Relaxed structures from a DFT study of the gas-phase protolysis TiI4 + CH3CH(CH3)OH → Ti(CH3CH(CH3)O)I3 + HI

They can include metastable forms and fragments. Learned potentials proposed many of the starting structures.

A free molecule (3 C, 7 H, 3 I, 1 O and 1 Ti atoms, singlet), relaxed in ωB97X-D3(BJ):
15
pbc="F F F"
Ti 0.216 -2.294 -0.144
C 0.747 1.273 -0.856
H 1.604 0.999 -0.22
H 0.924 0.887 -1.87
H 0.682 2.371 -0.903
C -0.538 0.7 -0.28
H -1.392 0.952 -0.93
C -0.82 1.134 1.15
H 0.015 0.845 1.807
H -1.742 0.666 1.524
H -0.94 2.228 1.193
O -0.449 -0.731 -0.306
I -1.601 -3.957 0.415
I 1.381 -2.896 -2.301
I 1.913 -2.178 1.721

The reactants' complex (3 C, 8 H, 4 I, 1 O and 1 Ti atoms, singlet), relaxed in ωB97X-D3(BJ):
17
pbc="F F F"
Ti 1.849 -1.622 0.528
I 2.417 0.218 2.179
I -0.156 -2.982 1.283
I 3.617 -3.259 1.284
I 2.724 -1.627 -1.913
C -1.945 0.04 -0.565
H -2.818 0.553 -0.133
H -1.91 0.277 -1.641
H -2.081 -1.045 -0.445
C -0.676 0.501 0.131
H -0.701 0.222 1.194
C -0.393 1.986 -0.016
H 0.549 2.252 0.484
H -1.209 2.57 0.435
H -0.323 2.267 -1.081
O 0.456 -0.255 -0.39
H 0.597 -0.096 -1.335
